Relaxed structures from a DFT study of Ti on S's site in free-standing monolayer 2H-MoS2

They can include metastable forms and reference structures, such as a clean host or a free molecule. Learned potentials proposed many of the starting structures, and made any amorphous part.

A slab (Mo36S71Ti, charge +2), relaxed in r2SCAN+rVV10:
108
Lattice="19.0338 0 0 -9.5169 16.4837 0 0 0 19" pbc="T T F"
S 0.011 1.825 7.722
S 3.222 1.804 7.813
S 15.859 1.851 7.813
S -1.604 4.569 7.819
S 1.594 4.641 7.782
S -7.896 15.544 7.828
S 7.889 15.529 7.785
S 6.351 1.848 7.896
S 9.521 1.839 7.907
S 12.691 1.84 7.889
S 4.778 4.582 7.88
S 7.942 4.583 7.907
S 11.107 4.582 7.909
S 14.271 4.583 7.892
S -3.18 7.32 7.896
S -0.008 7.345 7.873
S 3.185 7.334 7.886
S 6.355 7.329 7.903
S 9.525 7.324 7.914
S 12.689 7.324 7.913
S -4.765 10.067 7.915
S -1.598 10.076 7.9
S 1.584 10.078 7.89
S 4.763 10.07 7.9
S 7.937 10.066 7.906
S 11.106 10.065 7.914
S -6.361 12.81 7.906
S -3.183 12.819 7.907
S -0.009 12.823 7.899
S 3.165 12.816 7.887
S 6.344 12.803 7.884
S 9.529 12.806 7.889
S -4.749 15.558 7.884
S -1.591 15.573 7.902
S 1.577 15.573 7.893
S 4.738 15.562 7.867
Mo 19.007 0.008 9.28
Mo -1.527 2.705 9.318
Mo 1.583 2.763 9.264
Mo 3.17 0.002 9.405
Mo 12.692 0.006 9.439
Mo 15.893 0.006 9.375
Mo 14.305 2.743 9.433
Mo 4.746 2.762 9.432
Mo -3.155 5.469 9.437
Mo 0.01 5.462 9.379
Mo 3.166 5.476 9.419
Mo -1.59 8.234 9.446
Mo 1.587 8.237 9.437
Mo 3.171 10.988 9.45
Mo 1.585 13.739 9.449
Mo 4.76 13.735 9.434
Mo 11.083 13.747 9.446
Mo 7.94 13.75 9.42
Mo 6.33 0.011 9.453
Mo 9.515 0.005 9.458
Mo 11.115 2.748 9.462
Mo 7.932 2.753 9.464
Mo 6.348 5.496 9.458
Mo 9.523 5.494 9.47
Mo 12.695 5.491 9.465
Mo 4.761 8.237 9.456
Mo 7.935 8.24 9.468
Mo 11.107 8.238 9.474
Mo 14.279 8.231 9.469
Mo -3.179 10.987 9.465
Mo -0.004 10.987 9.452
Mo 6.349 10.988 9.456
Mo 9.517 10.988 9.465
Mo 12.683 10.988 9.473
Mo -4.777 13.743 9.458
Mo -1.594 13.74 9.459
S 15.972 1.817 10.93
S -1.519 4.48 10.931
S 1.532 4.491 10.938
S 7.966 15.651 10.938
S 3.089 1.825 10.999
S 6.325 1.845 11.003
S 9.523 1.833 11.018
S 12.72 1.828 11.001
S 4.745 4.583 10.994
S 7.93 4.581 11.023
S 11.113 4.574 11.025
S 14.3 4.562 11.001
S -3.155 7.298 11.007
S 0.002 7.284 10.97
S 3.16 7.301 10.993
S 6.342 7.325 11.019
S 9.519 7.323 11.03
S 12.697 7.317 11.028
S -4.757 10.067 11.026
S -1.585 10.064 11.011
S 1.584 10.064 11.004
S 4.756 10.074 11.01
S 7.928 10.075 11.021
S 11.099 10.073 11.03
S -6.367 12.835 11.013
S -3.184 12.827 11.016
S 0 12.821 11.009
S 3.178 12.826 11.002
S 6.355 12.842 10.993
S 9.502 12.833 11.001
S -4.782 15.584 10.999
S -1.597 15.576 11.011
S 1.594 15.571 11.005
S 4.792 15.585 10.965
S -7.978 15.669 11.01
Ti 0.694 1.476 11.278

A slab (Mo36S71Ti, charge +2, net moment 2 μB), relaxed in r2SCAN+rVV10:
108
Lattice="19.0338 0 0 -9.5169 16.4837 0 0 0 19" pbc="T T F"
S -0.006 1.834 7.655
S 3.213 1.827 7.741
S 1.595 4.612 7.723
S -7.911 15.537 7.747
S 7.909 15.544 7.725
S 6.352 1.847 7.819
S 9.521 1.84 7.827
S 12.692 1.843 7.815
S 15.867 1.857 7.761
S -1.606 4.562 7.761
S 4.772 4.583 7.812
S 7.938 4.585 7.831
S 11.104 4.583 7.83
S 14.268 4.583 7.815
S -3.181 7.319 7.817
S -0.007 7.335 7.799
S 3.182 7.323 7.817
S 6.351 7.328 7.831
S 9.519 7.326 7.836
S 12.686 7.325 7.831
S -4.765 10.068 7.831
S -1.594 10.074 7.819
S 1.588 10.072 7.817
S 4.764 10.07 7.829
S 7.934 10.069 7.832
S 11.102 10.067 7.834
S -6.357 12.809 7.824
S -3.18 12.818 7.823
S -0.004 12.822 7.82
S 3.174 12.818 7.817
S 6.352 12.813 7.816
S 9.523 12.809 7.816
S -4.753 15.563 7.811
S -1.588 15.574 7.821
S 1.582 15.573 7.817
S 4.748 15.568 7.797
Mo -0.002 0.029 9.206
Mo 1.564 2.733 9.199
Mo 3.154 0.011 9.333
Mo 15.887 0.023 9.315
Mo -1.529 2.714 9.283
Mo -0.007 5.46 9.316
Mo 6.336 0.01 9.373
Mo 9.517 0.005 9.378
Mo 12.695 0.008 9.365
Mo 4.749 2.759 9.362
Mo 7.933 2.753 9.386
Mo 11.112 2.751 9.383
Mo 14.297 2.751 9.362
Mo 3.161 5.469 9.355
Mo 6.346 5.496 9.385
Mo 9.52 5.496 9.392
Mo 12.692 5.493 9.386
Mo 15.869 5.474 9.363
Mo -1.591 8.233 9.367
Mo 1.585 8.23 9.365
Mo 4.759 8.235 9.385
Mo 7.933 8.241 9.393
Mo 11.104 8.239 9.394
Mo 14.276 8.233 9.386
Mo -3.177 10.987 9.381
Mo -0.002 10.985 9.374
Mo 3.174 10.988 9.377
Mo 6.35 10.992 9.385
Mo 9.517 10.989 9.389
Mo 12.684 10.986 9.391
Mo -4.771 13.739 9.376
Mo -1.593 13.74 9.376
Mo 1.588 13.74 9.373
Mo 4.767 13.743 9.365
Mo 11.087 13.743 9.369
Mo 7.946 13.758 9.356
S 3.104 1.827 10.919
S 6.333 1.84 10.928
S 9.523 1.833 10.939
S 12.714 1.832 10.927
S 15.949 1.831 10.876
S -1.542 4.502 10.877
S 1.516 4.477 10.861
S 4.746 4.581 10.925
S 7.931 4.58 10.947
S 11.11 4.576 10.946
S 14.29 4.57 10.929
S -3.161 7.304 10.929
S -0.003 7.286 10.899
S 3.158 7.299 10.923
S 6.342 7.325 10.946
S 12.695 7.321 10.948
S -4.756 10.068 10.942
S -1.586 10.064 10.93
S 1.584 10.062 10.928
S 4.757 10.074 10.938
S 7.93 10.076 10.947
S -6.358 12.829 10.933
S -3.18 12.825 10.933
S -0.001 12.821 10.929
S 3.18 12.828 10.927
S 6.359 12.846 10.924
S 9.507 12.831 10.928
S -7.964 15.641 10.927
S -4.782 15.583 10.914
S -1.593 15.574 10.931
S 1.595 15.572 10.928
S 4.79 15.59 10.898
S 7.978 15.674 10.862
S 9.518 7.325 10.952
S 11.101 10.072 10.95
Ti 0.719 1.438 11.345

A slab (Mo36S71Ti), relaxed in r2SCAN+rVV10:
108
Lattice="19.0338 0 0 -9.5169 16.4837 0 0 0 19" pbc="T T F"
S 0 1.832 7.771
S 3.187 1.832 7.931
S 15.782 1.794 7.862
S 1.595 4.591 7.932
S -1.576 4.663 7.863
S -7.853 15.533 7.862
S 7.858 15.516 7.86
S 6.346 1.84 8.012
S 9.512 1.836 8.03
S 12.672 1.839 8.003
S 4.762 4.581 8.007
S 7.928 4.579 8.034
S 11.094 4.579 8.026
S 14.262 4.58 7.98
S -3.179 7.34 7.989
S 3.181 7.322 8.012
S 6.344 7.322 8.034
S 9.512 7.322 8.034
S 12.683 7.326 8.018
S 0.011 7.364 7.973
S -4.758 10.072 8.013
S -1.583 10.085 8.007
S 1.594 10.081 8.016
S 4.76 10.065 8.03
S 7.926 10.063 8.024
S 11.101 10.067 8.017
S -6.335 12.806 7.986
S -3.16 12.817 8.006
S 0.005 12.823 8.019
S 3.167 12.811 8.017
S 6.342 12.8 8.002
S 9.511 12.807 7.978
S 4.719 15.544 7.975
S -4.72 15.558 7.972
S -1.574 15.57 8.016
S 1.576 15.568 8.017
Mo 17.435 2.734 9.3
Mo 9.498 16.478 9.297
Mo 1.513 2.704 9.429
Mo 3.175 0.01 9.475
Mo 15.865 0.001 9.458
Mo 4.728 2.744 9.544
Mo 14.301 2.743 9.52
Mo -3.157 5.478 9.506
Mo 0.011 5.492 9.477
Mo 3.155 5.47 9.545
Mo -1.583 8.241 9.545
Mo -4.758 13.739 9.543
Mo -7.937 13.756 9.503
Mo 7.94 13.759 9.518
Mo 6.344 0.001 9.557
Mo 9.518 0.002 9.58
Mo 12.692 0.003 9.556
Mo 7.921 2.747 9.585
Mo 11.106 2.748 9.581
Mo 6.335 5.489 9.584
Mo 9.515 5.493 9.59
Mo 12.696 5.49 9.566
Mo -4.754 8.238 9.565
Mo 1.588 8.24 9.558
Mo 4.754 8.233 9.585
Mo 7.929 8.24 9.59
Mo 11.103 8.241 9.58
Mo -6.346 10.994 9.564
Mo -3.171 10.99 9.566
Mo 0.003 10.989 9.572
Mo 3.175 10.988 9.58
Mo 6.347 10.99 9.579
Mo 9.516 10.996 9.564
Mo -1.584 13.738 9.571
Mo 1.59 13.738 9.576
Mo 4.763 13.736 9.555
S 3.053 1.813 11.048
S 16.004 1.817 11.036
S -1.518 4.463 10.987
S 1.512 4.484 11.049
S -7.998 15.683 10.984
S 7.99 15.696 11.035
S 6.306 1.828 11.118
S 9.516 1.832 11.138
S 12.73 1.837 11.107
S 4.724 4.558 11.115
S 7.921 4.574 11.144
S 11.117 4.577 11.136
S 14.314 4.565 11.085
S -3.153 7.29 11.094
S -0.003 7.291 11.08
S 3.151 7.294 11.119
S 6.336 7.319 11.144
S 9.52 7.327 11.144
S 12.701 7.32 11.126
S -4.758 10.074 11.121
S -1.587 10.062 11.118
S 1.584 10.064 11.127
S 4.759 10.072 11.138
S 7.937 10.085 11.135
S 11.104 10.086 11.125
S -3.183 12.826 11.117
S 0 12.821 11.129
S 3.185 12.828 11.128
S -6.367 12.855 11.092
S 6.37 12.852 11.106
S 9.525 12.86 11.083
S -4.79 15.582 11.078
S -1.596 15.57 11.127
S 1.599 15.574 11.128
S 4.798 15.589 11.075
Ti -0.387 1.606 11.229

A slab (Mo36S71Ti, net moment 2 μB), relaxed in r2SCAN+rVV10:
108
Lattice="19.0338 0 0 -9.5169 16.4837 0 0 0 19" pbc="T T F"
S -0.001 1.83 7.681
S -1.589 4.649 7.749
S -7.869 15.529 7.748
S 3.178 1.839 7.795
S 15.81 1.817 7.756
S 1.596 4.58 7.795
S 0.007 7.355 7.839
S 4.727 15.55 7.827
S 7.89 15.529 7.753
S -4.729 15.559 7.839
S 6.344 1.839 7.871
S 9.514 1.838 7.886
S 12.683 1.845 7.866
S 4.76 4.579 7.869
S 7.929 4.58 7.892
S 11.097 4.582 7.889
S 14.263 4.584 7.854
S -3.182 7.34 7.858
S 3.179 7.321 7.87
S 6.345 7.322 7.892
S 9.513 7.323 7.896
S 12.684 7.327 7.885
S -4.76 10.072 7.878
S -1.585 10.083 7.867
S 1.593 10.079 7.872
S 4.763 10.067 7.885
S 7.93 10.065 7.888
S 11.102 10.067 7.884
S -6.337 12.805 7.858
S -3.163 12.817 7.868
S 0.004 12.823 7.874
S 3.171 12.813 7.87
S 6.353 12.807 7.865
S 9.516 12.807 7.852
S -1.577 15.571 7.873
S 1.579 15.57 7.871
Mo -1.576 2.762 9.21
Mo -9.5 16.481 9.206
Mo 3.164 0.003 9.348
Mo 15.864 0.001 9.327
Mo 1.522 2.71 9.301
Mo -0.001 5.486 9.348
Mo 6.343 0.002 9.418
Mo 9.518 0.002 9.435
Mo 12.695 0.004 9.411
Mo 4.73 2.743 9.407
Mo 7.922 2.747 9.442
Mo 11.107 2.749 9.44
Mo 14.3 2.752 9.396
Mo -3.161 5.486 9.385
Mo 3.155 5.472 9.407
Mo 6.335 5.488 9.443
Mo 12.694 5.492 9.435
Mo -4.755 8.24 9.433
Mo -1.584 8.242 9.41
Mo 1.587 8.239 9.417
Mo 4.754 8.234 9.441
Mo 11.103 8.241 9.446
Mo -6.344 10.992 9.433
Mo -3.17 10.99 9.429
Mo 0.003 10.99 9.428
Mo 3.175 10.989 9.434
Mo 6.348 10.991 9.438
Mo 9.518 10.993 9.434
Mo -7.933 13.749 9.385
Mo -4.758 13.738 9.41
Mo -1.584 13.738 9.428
Mo 1.591 13.739 9.428
Mo 4.765 13.739 9.41
Mo 7.947 13.754 9.394
Mo 9.515 5.493 9.451
Mo 7.928 8.24 9.451
S 3.058 1.816 10.911
S 16.002 1.818 10.9
S -1.527 4.489 10.884
S 1.515 4.488 10.911
S -0.001 7.293 10.944
S -4.787 15.583 10.944
S 4.794 15.588 10.935
S -7.98 15.665 10.883
S 7.988 15.693 10.898
S 6.31 1.828 10.978
S 9.516 1.83 10.994
S 12.725 1.833 10.969
S 4.726 4.559 10.976
S 7.92 4.573 11.002
S 11.112 4.575 10.999
S 14.307 4.57 10.961
S -3.155 7.301 10.966
S 3.152 7.297 10.977
S 6.334 7.319 11.002
S 9.517 7.326 11.006
S 12.699 7.322 10.994
S -4.754 10.075 10.988
S -1.583 10.065 10.979
S 1.586 10.066 10.983
S 4.757 10.073 10.993
S 7.933 10.082 10.998
S 11.105 10.083 10.994
S -6.357 12.848 10.965
S -3.178 12.827 10.979
S 0.003 12.822 10.984
S 3.185 12.829 10.98
S 6.365 12.85 10.968
S 9.525 12.851 10.96
S -1.593 15.571 10.983
S 1.6 15.573 10.981
Ti -0.438 1.567 11.319

A slab (Mo36S71Ti, charge +1, net moment 1 μB), relaxed in r2SCAN+rVV10:
108
Lattice="19.0338 0 0 -9.5169 16.4837 0 0 0 19" pbc="T T F"
S 0.004 1.828 7.736
S 3.232 1.805 7.82
S 1.587 4.652 7.798
S -7.885 15.531 7.826
S 7.87 15.531 7.801
S 6.355 1.844 7.925
S 9.523 1.838 7.942
S 12.694 1.841 7.928
S 15.866 1.847 7.86
S -1.598 4.566 7.861
S 4.775 4.582 7.905
S 7.943 4.581 7.94
S 11.11 4.58 7.946
S 14.275 4.579 7.928
S -3.179 7.317 7.929
S 3.183 7.338 7.909
S 6.354 7.327 7.933
S 9.525 7.322 7.946
S 12.691 7.321 7.947
S -0.01 7.352 7.897
S -4.763 10.065 7.945
S -1.596 10.078 7.931
S 1.583 10.081 7.921
S 4.761 10.071 7.928
S 7.935 10.066 7.934
S 11.107 10.063 7.942
S -6.354 12.806 7.93
S -3.178 12.816 7.935
S -0.008 12.824 7.932
S 3.163 12.818 7.92
S 6.339 12.804 7.909
S 9.524 12.805 7.908
S -4.74 15.556 7.909
S -1.585 15.572 7.934
S 1.576 15.573 7.929
S 4.731 15.562 7.895
Mo 1.59 2.764 9.261
Mo 9.5 16.477 9.27
Mo 3.162 0.006 9.412
Mo 15.875 0.006 9.406
Mo -1.508 2.7 9.372
Mo 0.001 5.479 9.406
Mo 3.164 5.482 9.438
Mo 7.937 13.749 9.439
Mo 6.336 0.008 9.479
Mo 9.515 0.004 9.493
Mo 12.693 0.004 9.474
Mo 11.115 2.748 9.498
Mo 14.307 2.744 9.469
Mo 4.74 2.757 9.454
Mo 7.931 2.751 9.496
Mo -3.154 5.468 9.47
Mo 6.345 5.494 9.485
Mo 9.522 5.493 9.504
Mo 12.7 5.488 9.501
Mo -4.753 8.231 9.5
Mo -1.588 8.236 9.476
Mo 1.585 8.238 9.464
Mo 4.758 8.238 9.482
Mo 7.934 8.24 9.496
Mo 11.107 8.238 9.505
Mo -3.177 10.988 9.495
Mo -0.004 10.989 9.484
Mo 3.171 10.989 9.48
Mo 6.347 10.99 9.483
Mo 9.517 10.99 9.488
Mo 12.685 10.987 9.499
Mo -4.771 13.74 9.481
Mo -1.594 13.74 9.49
Mo 1.584 13.739 9.483
Mo 4.76 13.737 9.463
Mo 11.084 13.75 9.459
S 1.529 4.487 10.941
S 7.975 15.659 10.943
S 3.069 1.829 10.997
S 6.317 1.842 11.03
S 12.724 1.828 11.037
S 15.972 1.812 10.973
S -1.515 4.49 10.973
S 4.735 4.579 11.015
S 14.305 4.561 11.038
S -3.153 7.297 11.038
S 0.003 7.292 11
S 3.159 7.3 11.017
S 6.339 7.324 11.045
S -1.585 10.064 11.041
S 1.585 10.063 11.032
S 4.756 10.074 11.038
S 7.928 10.079 11.046
S -6.368 12.84 11.034
S -3.185 12.827 11.045
S -0.002 12.821 11.041
S 3.18 12.826 11.031
S 6.358 12.844 11.017
S 9.503 12.841 11.018
S -4.791 15.587 11.012
S -1.598 15.575 11.043
S 1.594 15.571 11.039
S 4.788 15.581 10.999
S -7.984 15.668 11.002
S 9.521 1.833 11.052
S 7.926 4.58 11.053
S 11.114 4.574 11.059
S 9.517 7.325 11.06
S 12.698 7.318 11.06
S -4.758 10.069 11.054
S 11.099 10.077 11.056
Ti 0.604 1.5 11.264

A slab (Mo36S71Ti, charge +1, net moment 3 μB), relaxed in r2SCAN+rVV10:
108
Lattice="19.0338 0 0 -9.5169 16.4837 0 0 0 19" pbc="T T F"
S 0.003 1.833 7.602
S 3.177 1.848 7.717
S 15.819 1.836 7.677
S -1.594 4.612 7.681
S 1.602 4.573 7.718
S -7.903 15.543 7.68
S 7.911 15.53 7.673
S 4.736 15.555 7.747
S 6.345 1.842 7.785
S 9.515 1.841 7.799
S 12.685 1.849 7.783
S 4.766 4.583 7.784
S 7.932 4.583 7.805
S 11.098 4.584 7.804
S 14.263 4.583 7.777
S -3.181 7.328 7.778
S 0.005 7.34 7.759
S 3.182 7.319 7.784
S 6.349 7.324 7.804
S 9.516 7.325 7.81
S 12.684 7.326 7.802
S -4.764 10.07 7.796
S -1.588 10.075 7.783
S 1.593 10.074 7.784
S 4.765 10.066 7.797
S 7.933 10.066 7.803
S 11.101 10.068 7.802
S -6.348 12.811 7.78
S -3.171 12.817 7.784
S 0.002 12.821 7.785
S 3.174 12.813 7.781
S 6.357 12.808 7.781
S 9.516 12.807 7.776
S -4.742 15.565 7.76
S -1.581 15.573 7.785
S 1.581 15.573 7.782
Mo -0.013 0.029 9.143
Mo -1.566 2.72 9.149
Mo 15.878 0.01 9.249
Mo 1.53 2.713 9.226
Mo 3.154 0.019 9.272
Mo 6.339 0.006 9.332
Mo 9.518 0.004 9.346
Mo 12.697 0.007 9.326
Mo 4.735 2.748 9.326
Mo 14.299 2.751 9.323
Mo -3.161 5.474 9.312
Mo 0.006 5.468 9.272
Mo 3.162 5.473 9.326
Mo -1.584 8.233 9.328
Mo 1.588 8.233 9.332
Mo -3.173 10.988 9.344
Mo 0.002 10.986 9.339
Mo 3.176 10.987 9.345
Mo -4.765 13.742 9.329
Mo -1.587 13.739 9.34
Mo 1.592 13.739 9.338
Mo 4.769 13.74 9.325
Mo -7.942 13.757 9.313
Mo 7.947 13.754 9.319
Mo 7.924 2.749 9.355
Mo 11.108 2.75 9.355
Mo 6.34 5.491 9.357
Mo 9.516 5.494 9.366
Mo 12.693 5.492 9.355
Mo -4.755 8.236 9.351
Mo 4.757 8.234 9.354
Mo 7.931 8.241 9.365
Mo 11.103 8.241 9.364
Mo -6.348 10.994 9.352
Mo 6.349 10.991 9.353
Mo 9.517 10.993 9.354
S 3.069 1.826 10.835
S 15.992 1.809 10.834
S -1.523 4.475 10.806
S 1.53 4.492 10.835
S -7.99 15.68 10.807
S 7.975 15.687 10.828
S 6.315 1.83 10.894
S 9.516 1.83 10.908
S 12.718 1.832 10.889
S 4.736 4.566 10.895
S 7.923 4.574 10.918
S 11.11 4.576 10.917
S 14.301 4.571 10.886
S -3.154 7.297 10.886
S 0.001 7.286 10.862
S 3.157 7.301 10.893
S 6.337 7.321 10.917
S 9.517 7.326 10.923
S 12.697 7.323 10.914
S -4.755 10.075 10.905
S -1.583 10.062 10.892
S 1.586 10.064 10.894
S 4.757 10.073 10.907
S 7.931 10.08 10.916
S 11.105 10.081 10.914
S -6.36 12.85 10.887
S -3.18 12.828 10.893
S 0.003 12.822 10.894
S 3.184 12.829 10.891
S 6.36 12.845 10.886
S 9.522 12.847 10.885
S -4.791 15.589 10.862
S -1.594 15.572 10.895
S 1.6 15.573 10.892
S 4.796 15.588 10.851
Ti -0.489 1.535 11.398

A slab (Mo36S71Ti, charge +1, net moment 1 μB), relaxed in HSE06:
108
Lattice="18.902 0 0 -9.451 16.3696 0 0 0 19" pbc="T T F"
S 0.005 1.816 7.722
S 3.203 1.799 7.796
S 15.761 1.838 7.83
S -1.587 4.53 7.83
S 1.578 4.612 7.772
S -7.835 15.425 7.799
S 7.823 15.425 7.773
S 6.308 1.832 7.89
S 9.456 1.826 7.903
S 12.608 1.829 7.89
S 7.886 4.549 7.901
S 11.032 4.549 7.906
S 14.177 4.547 7.892
S 4.742 4.55 7.873
S -3.156 7.265 7.891
S -0.009 7.298 7.86
S 3.16 7.286 7.872
S 6.309 7.276 7.894
S 9.458 7.272 7.906
S 12.603 7.27 7.907
S -4.73 9.996 7.904
S -1.585 10.008 7.89
S 1.572 10.012 7.881
S 4.728 10.002 7.888
S 7.88 9.996 7.894
S 11.03 9.994 7.902
S -6.31 12.72 7.892
S -3.156 12.729 7.895
S -0.008 12.736 7.891
S 3.142 12.73 7.88
S 6.296 12.718 7.872
S 9.457 12.717 7.875
S -4.713 15.452 7.875
S -1.576 15.466 7.895
S 1.566 15.466 7.889
S 4.702 15.456 7.859
Mo 1.576 2.749 9.241
Mo 9.432 16.36 9.244
Mo -1.501 2.684 9.338
Mo 3.136 0.008 9.377
Mo 6.292 0.008 9.435
Mo 9.449 0.004 9.445
Mo 12.605 0.004 9.427
Mo 15.766 0.006 9.366
Mo 4.708 2.739 9.416
Mo 7.876 2.732 9.45
Mo 14.207 2.726 9.427
Mo -3.134 5.431 9.427
Mo 0.001 5.441 9.367
Mo 3.144 5.448 9.398
Mo 6.301 5.457 9.44
Mo -1.577 8.18 9.429
Mo 1.575 8.183 9.417
Mo 4.725 8.183 9.435
Mo 7.879 8.183 9.448
Mo -3.155 10.912 9.446
Mo -0.004 10.913 9.435
Mo 3.149 10.914 9.432
Mo 6.302 10.914 9.435
Mo 9.451 10.913 9.442
Mo -4.737 13.645 9.436
Mo -1.582 13.645 9.442
Mo 1.573 13.644 9.435
Mo 4.727 13.643 9.417
Mo 7.88 13.652 9.399
Mo 11.008 13.652 9.418
Mo 11.038 2.729 9.45
Mo 9.456 5.455 9.456
Mo 12.611 5.451 9.454
Mo -4.721 8.174 9.452
Mo 11.03 8.181 9.456
Mo 12.598 10.911 9.451
S 15.855 1.799 10.926
S -1.507 4.467 10.926
S 1.523 4.473 10.9
S 0.003 7.245 10.947
S 4.752 15.473 10.947
S 7.912 15.542 10.901
S 3.055 1.82 10.951
S 6.278 1.829 10.979
S 9.456 1.82 10.996
S 12.633 1.815 10.983
S 7.872 4.549 10.998
S 11.036 4.543 11.003
S 14.203 4.532 10.987
S 4.705 4.552 10.966
S -3.132 7.25 10.984
S 3.138 7.256 10.965
S 6.295 7.275 10.99
S 9.451 7.275 11.003
S 12.61 7.269 11.004
S -4.724 9.999 10.997
S -1.573 9.996 10.984
S 1.574 9.996 10.976
S 4.723 10.005 10.982
S 7.873 10.008 10.991
S 11.022 10.006 11
S -6.321 12.748 10.981
S -3.16 12.738 10.989
S -0.001 12.733 10.984
S 3.157 12.737 10.976
S 9.436 12.747 10.967
S 6.311 12.752 10.965
S -7.926 15.546 10.954
S -4.755 15.478 10.961
S -1.585 15.467 10.988
S 1.583 15.463 10.983
Ti 0.592 1.484 11.278

A slab (Mo36S71Ti), relaxed in HSE06:
108
Lattice="18.902 0 0 -9.451 16.3696 0 0 0 19" pbc="T T F"
S 0.001 1.82 7.777
S 3.167 1.818 7.93
S 15.673 1.784 7.862
S -1.568 4.627 7.867
S 1.584 4.562 7.93
S -7.802 15.426 7.866
S 7.806 15.409 7.861
S 6.301 1.827 8.009
S 9.445 1.823 8.025
S 12.584 1.826 7.999
S 4.729 4.549 8.006
S 7.872 4.548 8.029
S 11.017 4.548 8.021
S 14.163 4.549 7.979
S -3.158 7.288 7.987
S 0.009 7.311 7.972
S 3.158 7.271 8.009
S 6.3 7.272 8.029
S 9.446 7.272 8.029
S 12.595 7.276 8.014
S -4.727 10.003 8.01
S -1.573 10.014 8.004
S 1.582 10.011 8.012
S 4.727 9.996 8.025
S 7.872 9.995 8.021
S 11.024 9.998 8.014
S -6.293 12.718 7.987
S -3.14 12.728 8.004
S 0.003 12.733 8.015
S 3.145 12.722 8.011
S 6.299 12.713 7.999
S 9.446 12.719 7.979
S 4.687 15.438 7.971
S -4.69 15.45 7.972
S -1.566 15.462 8.012
S 1.564 15.459 8.011
Mo 17.315 2.714 9.299
Mo 9.433 16.366 9.298
Mo 15.755 0.002 9.448
Mo 1.508 2.689 9.419
Mo 3.152 0.01 9.468
Mo 6.299 0.001 9.547
Mo 12.603 0.003 9.542
Mo 4.697 2.726 9.535
Mo 14.199 2.725 9.51
Mo -3.137 5.441 9.499
Mo 3.134 5.433 9.535
Mo 0.01 5.453 9.469
Mo -1.573 8.183 9.535
Mo 1.576 8.183 9.547
Mo -4.726 13.643 9.535
Mo 4.729 13.641 9.542
Mo -7.883 13.66 9.498
Mo 7.885 13.663 9.51
Mo 9.451 0.001 9.567
Mo 7.866 2.728 9.572
Mo 11.029 2.729 9.567
Mo 6.292 5.451 9.573
Mo 9.449 5.455 9.577
Mo 12.606 5.452 9.555
Mo -4.723 8.181 9.554
Mo 4.721 8.176 9.572
Mo 7.874 8.184 9.577
Mo 11.026 8.184 9.569
Mo -6.303 10.917 9.554
Mo -3.15 10.913 9.556
Mo 0.002 10.913 9.56
Mo 3.152 10.912 9.567
Mo 6.303 10.914 9.567
Mo 9.45 10.919 9.554
Mo -1.574 13.642 9.56
Mo 1.578 13.642 9.562
S 3.036 1.801 11.032
S 15.887 1.804 11.014
S -1.511 4.436 10.975
S 1.503 4.456 11.033
S -7.941 15.572 10.974
S 7.932 15.585 11.014
S 6.264 1.816 11.099
S 9.45 1.819 11.116
S 12.639 1.823 11.086
S 4.694 4.528 11.097
S 7.867 4.543 11.123
S 11.038 4.545 11.115
S 14.212 4.534 11.068
S -3.134 7.241 11.076
S -0.003 7.241 11.062
S 3.13 7.245 11.1
S 6.293 7.27 11.123
S 9.453 7.276 11.123
S 12.611 7.27 11.107
S -4.726 10.003 11.102
S -1.576 9.992 11.099
S 1.573 9.994 11.107
S 4.725 10.003 11.117
S 7.881 10.015 11.115
S 11.026 10.015 11.107
S -3.161 12.737 11.098
S 0 12.732 11.108
S 3.161 12.739 11.106
S -6.322 12.764 11.076
S 6.323 12.762 11.086
S 9.458 12.769 11.067
S -4.757 15.474 11.061
S -1.584 15.462 11.107
S 1.587 15.466 11.106
S 4.762 15.481 11.055
Ti -0.337 1.621 11.223
